Relaxed surfaces of CuBBe2Se4 (I-42m)

Miller indices refer to the conventional cell with roughly a = 5.2 Å, c = 10.0 Å. A slab's termination, or an adsorbate's site, needn't be the most stable one. Unless it was free, the lattice is the bulk crystal's, which may come from another functional.

A (110) slab (3 B, 6 Be, 3 Cu and 12 Se atoms), relaxed in r2SCAN with the first 8 atoms held:
24
Lattice="6.2049 0 0 -1.7967 5.9391 0 0 0 23.5642" pbc="T T F"
Cu 0 0 10.768
Se 0.213 2.367 10.768
B 2.204 2.97 10.768
Se 2.204 5.05 10.768
Se 3.2 2.23 12.438
Be 3.102 0 12.617
Be -0.898 2.97 12.617
Se -0.801 5.2 12.796
Se -0.103 2.105 6.979
Se 2.364 5.428 6.979
Cu 1.892 3.201 7.479
B 5.891 0.233 7.556
Se -0.806 5.204 8.688
Be 3.11 0 8.887
Be -0.896 2.962 8.887
Se 3.216 2.219 9.127
Se 0.055 2.103 14.444
Se 2.411 5.278 14.444
B 6.177 0.021 14.479
Cu 2.392 2.83 14.676
Be 2.878 0.352 15.852
Be 4.905 3.082 15.852
Se -0.904 5.277 16.196
Se 3.253 2.191 16.817

A (102) slab (6 B, 12 Be, 6 Cu and 24 Se atoms), relaxed in r2SCAN:
48
Lattice="5.2299 0 0 0 14.4467 0 0 0 23.3412" pbc="T T F"
Se 4.184 5.556 6.836
Se 3.738 1.983 6.901
Se 4.013 8.842 7.178
Se 3.771 12.45 7.207
Cu 4.909 0.058 7.514
Be 4.875 3.616 7.599
B 4.947 7.15 7.658
Be 4.94 10.752 7.788
Be 2.778 1.678 8.832
Cu 2.782 5.293 8.806
Se 1.248 7.16 8.929
Se 1.511 10.81 8.916
B 2.686 12.566 8.933
Be 2.63 8.927 8.971
Se 1.5 14.268 8.982
Se 1.274 3.426 9.054
Se 4.106 1.732 10.691
Se 3.841 12.566 10.688
Be 0.08 14.274 10.736
B 0.085 3.426 10.768
Se 4.121 5.143 10.8
Be 0.067 7.034 10.85
Se 3.853 8.742 10.846
Cu 0.036 10.655 10.756
Se 1.238 3.462 12.495
Be 2.682 5.169 12.491
Se 1.506 7.061 12.542
Cu 2.651 1.549 12.586
B 2.7 8.778 12.573
Be 2.695 12.376 12.605
Se 1.491 10.472 12.65
Se 1.226 14.084 12.653
Se 3.889 8.777 14.287
Se 4.126 1.393 14.425
Be 0.015 3.277 14.37
Se 3.863 5.043 14.413
Se 4.115 12.382 14.359
B 0.071 14.084 14.408
Cu 0.167 6.911 14.535
Be 0.163 10.525 14.509
Be 2.325 1.451 15.553
B 2.332 5.054 15.684
Be 2.26 8.587 15.742
Cu 2.294 12.146 15.827
Se 1.156 14.2 16.135
Se 1.398 3.362 16.163
Se 1.123 10.221 16.441
Se 1.569 6.647 16.505

A (103) slab (8 B, 16 Be, 8 Cu and 32 Se atoms), relaxed in r2SCAN with the first 22 atoms held:
64
Lattice="9.6543 0 0 2.8332 10.0689 0 0 0 25.3556" pbc="T T F"
Se 1.292 0.863 10.862
Se 2.708 5.898 10.862
B 3.988 4.311 11.276
B 5.405 9.345 11.276
Se 5.907 4.998 11.689
Se 7.324 10.032 11.689
Be 7.399 3.351 11.977
Be 8.815 8.386 11.977
Se 9.392 4.28 12.4
Se 10.809 9.314 12.4
Cu 1.155 2.392 12.678
Cu 2.571 7.426 12.678
Se 3.348 3.264 12.956
Se 4.765 8.298 12.956
Be 4.565 1.432 13.379
Be 5.982 6.466 13.379
Se 6.696 2.059 13.666
Se 8.113 7.094 13.666
B 7.976 0.472 14.08
B 9.392 5.507 14.08
Se 9.895 1.159 14.493
Se 11.312 6.193 14.493
Se 2.348 1.068 7.184
Se 3.77 6.051 7.207
Cu 0.404 0.007 7.601
Se 7.037 4.622 7.849
Se 8.415 9.691 7.809
Be 4.863 4.584 8.182
Be 6.256 9.576 8.186
Se 10.134 3.891 8.761
B 8.203 3.472 8.901
B 9.528 8.52 8.875
Se 11.508 8.815 8.88
Be 3.403 7.006 9.028
Be 1.936 2.153 9.073
Se 3.98 3.089 9.586
Se 5.385 8.123 9.591
Cu 5.357 1.113 9.746
Cu 6.767 6.139 9.74
Se 8.955 7.098 10.148
Se 7.559 2.046 10.153
Be 10.278 5.238 10.547
Be 8.855 0.241 10.604
Be 3.095 4.544 14.807
Be 4.531 9.606 14.752
Se 3.751 0.401 15.204
Se 5.186 5.441 15.205
Cu 6.572 3.492 15.608
Cu 7.956 8.516 15.617
Se 8.771 4.464 15.775
Se 10.18 9.483 15.76
Be 10.017 2.588 16.288
Be 11.306 7.509 16.323
B 3.95 1.955 16.447
B 5.434 6.952 16.488
Se 3.899 8.243 16.467
Se 2.522 3.314 16.602
Be 7.339 1.123 17.149
Be 8.82 6.185 17.191
Se 5.554 2.332 17.5
Se 6.985 7.366 17.554
Cu 3.362 10.031 17.754
Se 9.076 1.883 18.163
Se 10.511 6.881 18.155
